Relaxed point defects in Cu2ZnGeSeS3 (Cm)

Each is one defect in a periodic cell, named by the atoms that it adds and removes. Nearby atoms may have rearranged, and its site needn't be the most stable one. Unless it was free, the lattice is the bulk crystal's, which may come from another functional.

Cu in place of one Se atom (Cu13Ge6S18Se5Zn6, charge +1), loosely relaxed in r2SCAN:
48
Lattice="-7.5681 3.7704 5.3903 7.623 -3.7704 5.379 7.5955 7.5408 -0.0056" pbc="T T T"
S 1.87 1.926 1.248
S 5.676 5.757 1.253
Zn 5.703 3.812 2.528
Zn 2.016 0.004 2.551
Ge 1.869 3.767 2.593
Ge 5.845 7.543 2.698
S 0.025 3.709 3.917
S 7.629 3.838 3.909
S 3.893 7.573 3.937
S 3.867 -0.016 3.963
Se 7.576 0.033 4.01
Se -3.837 3.774 4.022
Se 3.756 3.773 4.024
Se 11.359 3.76 4.019
Se -0.001 7.518 4.011
Cu 7.637 7.528 4.229
Cu 7.612 -1.984 5.349
Cu 7.603 2.07 5.332
Cu 3.799 5.807 5.332
Cu 3.882 -1.795 5.373
Cu 3.859 1.757 5.36
Cu 11.406 1.75 5.377
Cu 0.017 5.473 5.352
Cu -3.79 5.761 5.391
Cu 3.802 9.292 5.381
Cu -0.008 9.519 5.376
Cu 0.06 2.176 5.53
Cu 7.66 5.366 5.515
S 5.748 -1.976 6.638
S 1.952 1.805 6.611
S 9.497 1.809 6.609
S -1.893 1.931 6.62
S 5.729 1.95 6.612
S -1.877 5.603 6.617
S 5.704 5.604 6.6
S 1.913 5.739 6.605
S 9.552 5.753 6.585
S 1.893 9.393 6.628
Zn 5.733 -0.024 7.904
Zn 9.625 3.757 7.935
Ge 1.879 0.003 8.007
Ge -1.888 3.79 7.97
Zn 1.993 3.807 7.952
Ge 5.708 3.763 7.984
Zn 5.771 7.528 7.969
Ge 1.906 7.559 7.972
S 0.069 -0.003 9.346
S 3.89 3.762 9.338
